Relaxed structures: Fm-3m Fe3Al(100) on Fm-3m La(110)

6 cells of Fe3Al(100) on 5 of La(110), with [01-3] along [1-11]; the film is strained by +2.1% and −3.8% in the plane and +0.9% along its normal. The learned potential PET-MAD placed the film on the substrate, for up to three pairs of terminations. DFT then relaxed up to 6 Å on each side of the interface, with the rest of the substrate held and the rest of the film rigid, and the same atoms of each slab alone.

The strained slab of Fm-3m Fe3Al(100) alone (24 Al and 72 Fe atoms), relaxed in r2SCAN+rVV10:
96
Lattice="-7.4313 5.2547 0 -3.7156 -10.5094 0 0 0 24" pbc="T T F"
Fe -3.811 -7.923 6.726
Fe -9.383 -6.17 6.727
Fe -5.668 -4.42 6.727
Fe -1.953 -2.669 6.727
Fe -7.525 -0.917 6.727
Fe -3.809 0.835 6.727
Fe -6.553 -7.05 6.763
Fe -2.836 -5.298 6.763
Fe -8.411 -3.548 6.763
Fe -4.696 -1.796 6.763
Fe -0.979 -0.045 6.763
Fe -6.551 1.705 6.762
Fe -5.643 -8.794 8.274
Al -4.709 -6.159 8.293
Fe -7.501 -5.291 8.273
Al -10.284 -4.406 8.294
Fe -3.785 -3.54 8.273
Al -6.567 -2.655 8.294
Fe -9.358 -1.788 8.273
Al -2.852 -0.904 8.294
Fe -5.643 -0.037 8.274
Al -8.424 0.848 8.294
Al -4.71 2.599 8.294
Fe -7.5 3.466 8.273
Fe -6.57 -7.042 9.746
Fe -2.854 -5.29 9.746
Fe -8.428 -3.539 9.746
Fe -4.712 -1.787 9.746
Fe -0.996 -0.036 9.746
Fe -6.569 1.716 9.747
Fe -3.785 -7.915 9.77
Fe -9.359 -6.164 9.769
Fe -5.643 -4.413 9.769
Fe -1.927 -2.661 9.769
Fe -7.501 -0.909 9.769
Fe -3.785 0.843 9.769
Al -5.642 -8.793 11.234
Fe -4.713 -6.164 11.242
Al -7.5 -5.29 11.234
Fe -10.287 -4.412 11.242
Al -3.784 -3.538 11.234
Fe -6.571 -2.661 11.242
Al -9.358 -1.787 11.234
Fe -2.855 -0.909 11.241
Al -5.642 -0.035 11.234
Fe -8.428 0.842 11.242
Fe -4.713 2.594 11.242
Al -7.5 3.468 11.234
Fe -3.784 -7.917 12.726
Fe -6.571 -7.041 12.726
Fe -9.358 -6.165 12.726
Fe -2.855 -5.289 12.726
Fe -5.642 -4.413 12.726
Fe -8.429 -3.538 12.726
Fe -1.926 -2.662 12.726
Fe -4.713 -1.786 12.726
Fe -7.5 -0.91 12.726
Fe -0.998 -0.034 12.726
Fe -3.784 0.841 12.726
Fe -6.571 1.717 12.726
Fe -5.642 -8.792 14.178
Al -4.713 -6.165 14.178
Fe -7.5 -5.289 14.178
Al -10.287 -4.413 14.178
Fe -3.784 -3.538 14.178
Al -6.571 -2.662 14.178
Fe -9.358 -1.786 14.178
Al -2.855 -0.91 14.178
Fe -5.642 -0.035 14.178
Al -8.429 0.841 14.178
Al -4.713 2.593 14.178
Fe -7.5 3.469 14.178
Fe -3.784 -7.917 15.629
Fe -6.571 -7.041 15.629
Fe -9.358 -6.165 15.629
Fe -2.855 -5.289 15.629
Fe -5.642 -4.413 15.629
Fe -8.429 -3.538 15.629
Fe -1.926 -2.662 15.629
Fe -4.713 -1.786 15.629
Fe -7.5 -0.91 15.629
Fe -0.998 -0.034 15.629
Fe -3.784 0.841 15.629
Fe -6.571 1.717 15.629
Al -5.642 -8.792 17.081
Fe -4.713 -6.165 17.081
Al -7.5 -5.289 17.081
Fe -10.287 -4.413 17.081
Al -3.784 -3.538 17.081
Fe -6.571 -2.662 17.081
Al -9.358 -1.786 17.081
Fe -2.855 -0.91 17.081
Al -5.642 -0.035 17.081
Fe -8.429 0.841 17.081
Fe -4.713 2.593 17.081
Al -7.5 3.469 17.081

The interface (24 Al, 72 Fe and 35 La atoms), relaxed in r2SCAN+rVV10:
131
Lattice="-7.4313 5.2547 0 -3.7156 -10.5094 0 0 0 35.84" pbc="T T F"
La -7.438 -5.286 6.806
La -3.722 -5.286 6.806
La -7.438 -0.031 6.806
La -3.722 -0.031 6.806
La -7.438 5.223 6.806
La -5.588 -7.902 8.431
La -9.303 -2.647 8.431
La -5.588 -2.647 8.431
La -1.872 -2.647 8.431
La -5.588 2.608 8.431
La -11.145 -5.253 10.291
La -7.429 -5.253 10.291
La -3.714 -5.253 10.291
La -7.429 0.001 10.291
La -3.714 0.001 10.291
La -5.573 -7.882 12.154
La -9.289 -2.627 12.154
La -5.573 -2.627 12.154
La -1.858 -2.627 12.154
La -5.573 2.627 12.154
La -3.558 0.042 13.627
La -3.655 -5.05 13.716
La -7.405 0.016 13.732
La -7.194 -5.46 13.758
La -7.328 5.075 13.768
La -4.289 -7.579 16.064
La -2.35 -2.477 16.122
La -8.379 -2.75 16.209
La -5.114 -1.308 16.367
La -6.632 1.74 16.44
La -3.513 1.727 16.44
La -5.734 -4.479 16.536
La -8.943 -5.817 16.571
La -0.776 -0.038 16.745
La -2.363 -5.343 16.797
Al -10.196 -3.952 18.84
Al -2.979 -0.578 18.807
Al -6.606 -2.346 18.892
Fe -5.597 -8.467 19.015
Al -4.627 -5.921 18.962
Fe -7.51 -4.917 19.04
Fe -3.807 -3.215 18.971
Fe -5.639 0.323 19.047
Al -8.416 1.279 19.019
Al -4.772 2.9 18.991
Fe -7.41 3.735 19.022
Fe -9.333 -1.481 19.139
Fe -6.561 -6.711 20.344
Fe -0.981 0.272 20.291
Fe -3.752 -7.626 20.437
Fe -9.365 -5.786 20.371
Fe -2.838 -4.936 20.394
Fe -5.632 -4.105 20.359
Fe -8.399 -3.211 20.43
Fe -1.963 -2.241 20.373
Fe -4.729 -1.468 20.351
Fe -7.476 -0.566 20.398
Fe -3.756 1.162 20.372
Fe -6.562 2.033 20.451
Al -5.631 -8.478 21.835
Al -3.786 -3.194 21.848
Fe -4.702 -5.841 21.857
Al -7.475 -4.986 21.867
Fe -10.274 -4.096 21.89
Fe -6.545 -2.334 21.866
Al -9.337 -1.438 21.88
Fe -2.859 -0.569 21.874
Al -5.6 0.278 21.874
Fe -8.434 1.192 21.868
Fe -4.693 2.928 21.853
Al -7.504 3.823 21.856
Fe -3.78 -7.583 23.351
Fe -6.551 -6.725 23.375
Fe -9.345 -5.84 23.351
Fe -2.853 -4.946 23.371
Fe -5.627 -4.081 23.351
Fe -8.41 -3.21 23.372
Fe -1.923 -2.319 23.352
Fe -4.701 -1.464 23.385
Fe -7.484 -0.566 23.351
Fe -0.993 0.304 23.378
Fe -3.767 1.19 23.355
Fe -6.559 2.053 23.363
Fe -5.63 -8.457 24.866
Al -4.701 -5.83 24.866
Fe -7.488 -4.954 24.866
Al -10.274 -4.078 24.866
Fe -3.772 -3.202 24.866
Al -6.559 -2.327 24.866
Fe -9.346 -1.451 24.866
Al -2.843 -0.575 24.866
Fe -5.63 0.301 24.866
Al -8.417 1.176 24.866
Al -4.701 2.928 24.866
Fe -7.488 3.804 24.866
Fe -3.772 -7.581 26.318
Fe -6.559 -6.705 26.318
Fe -9.346 -5.83 26.318
Fe -2.843 -4.954 26.318
Fe -5.63 -4.078 26.318
Fe -8.417 -3.202 26.318
Fe -1.914 -2.327 26.318
Fe -4.701 -1.451 26.318
Fe -7.488 -0.575 26.318
Fe -0.985 0.301 26.318
Fe -3.772 1.177 26.318
Fe -6.559 2.052 26.318
Al -5.63 -8.457 27.77
Fe -4.701 -5.83 27.77
Al -7.488 -4.954 27.77
Fe -10.274 -4.078 27.77
Al -3.772 -3.202 27.77
Fe -6.559 -2.327 27.77
Al -9.346 -1.451 27.77
Fe -2.843 -0.575 27.77
Al -5.63 0.301 27.77
Fe -8.417 1.176 27.77
Fe -4.701 2.928 27.77
Al -7.488 3.804 27.77
Fe -3.772 -7.581 29.222
Fe -6.559 -6.705 29.222
Fe -9.346 -5.83 29.222
Fe -2.843 -4.954 29.222
Fe -5.63 -4.078 29.222
Fe -8.417 -3.202 29.222
Fe -1.914 -2.327 29.222
Fe -4.701 -1.451 29.222
Fe -7.488 -0.575 29.222
Fe -0.985 0.301 29.222
Fe -3.772 1.177 29.222
Fe -6.559 2.052 29.222

The strained slab of Fm-3m Fe3Al(100) alone (24 Al and 72 Fe atoms), relaxed in r2SCAN+rVV10:
96
Lattice="-7.4313 5.2547 0 -3.7156 -10.5094 0 0 0 24" pbc="T T F"
Al -4.689 -5.846 6.879
Al -10.262 -4.094 6.879
Al -6.546 -2.343 6.879
Al -2.831 -0.591 6.879
Al -8.404 1.16 6.879
Al -4.689 2.912 6.879
Fe -5.617 -8.473 6.977
Fe -7.475 -4.97 6.977
Fe -3.759 -3.219 6.977
Fe -9.333 -1.467 6.977
Fe -5.617 0.284 6.977
Fe -7.475 3.788 6.977
Fe -3.759 -7.597 8.29
Fe -6.546 -6.722 8.281
Fe -9.333 -5.846 8.29
Fe -2.831 -4.97 8.281
Fe -5.617 -4.094 8.29
Fe -8.404 -3.219 8.281
Fe -1.902 -2.343 8.29
Fe -4.689 -1.467 8.281
Fe -7.475 -0.591 8.29
Fe -0.973 0.285 8.281
Fe -3.76 1.161 8.29
Fe -6.546 2.036 8.281
Al -5.617 -8.473 9.758
Fe -4.689 -5.846 9.772
Al -7.475 -4.97 9.758
Fe -10.262 -4.094 9.772
Al -3.759 -3.219 9.758
Fe -6.546 -2.343 9.772
Al -9.333 -1.467 9.758
Fe -2.831 -0.591 9.772
Al -5.617 0.285 9.758
Fe -8.404 1.161 9.772
Fe -4.689 2.912 9.772
Al -7.475 3.788 9.758
Fe -3.76 -7.597 11.234
Fe -9.333 -5.846 11.234
Fe -5.618 -4.094 11.234
Fe -1.902 -2.343 11.234
Fe -7.475 -0.591 11.234
Fe -3.76 1.161 11.234
Fe -6.546 -6.721 11.253
Fe -2.831 -4.97 11.253
Fe -8.404 -3.218 11.253
Fe -4.689 -1.467 11.253
Fe -0.973 0.285 11.253
Fe -6.546 2.036 11.253
Fe -5.618 -8.473 12.726
Al -4.689 -5.846 12.726
Fe -7.475 -4.97 12.726
Al -10.262 -4.094 12.726
Fe -3.76 -3.218 12.726
Al -6.546 -2.343 12.726
Fe -9.333 -1.467 12.726
Al -2.831 -0.591 12.726
Fe -5.617 0.285 12.726
Al -8.404 1.161 12.726
Al -4.689 2.912 12.726
Fe -7.475 3.788 12.726
Fe -3.76 -7.597 14.178
Fe -6.546 -6.721 14.178
Fe -9.333 -5.846 14.178
Fe -2.831 -4.97 14.178
Fe -5.617 -4.094 14.178
Fe -8.404 -3.218 14.178
Fe -1.902 -2.343 14.178
Fe -4.689 -1.467 14.178
Fe -7.475 -0.591 14.178
Fe -0.973 0.285 14.178
Fe -3.76 1.161 14.178
Fe -6.546 2.036 14.178
Al -5.618 -8.473 15.629
Fe -4.689 -5.846 15.629
Al -7.475 -4.97 15.629
Fe -10.262 -4.094 15.629
Al -3.76 -3.218 15.629
Fe -6.546 -2.343 15.629
Al -9.333 -1.467 15.629
Fe -2.831 -0.591 15.629
Al -5.617 0.285 15.629
Fe -8.404 1.161 15.629
Fe -4.689 2.912 15.629
Al -7.475 3.788 15.629
Fe -3.76 -7.597 17.081
Fe -6.546 -6.721 17.081
Fe -9.333 -5.846 17.081
Fe -2.831 -4.97 17.081
Fe -5.617 -4.094 17.081
Fe -8.404 -3.218 17.081
Fe -1.902 -2.343 17.081
Fe -4.689 -1.467 17.081
Fe -7.475 -0.591 17.081
Fe -0.973 0.285 17.081
Fe -3.76 1.161 17.081
Fe -6.546 2.036 17.081
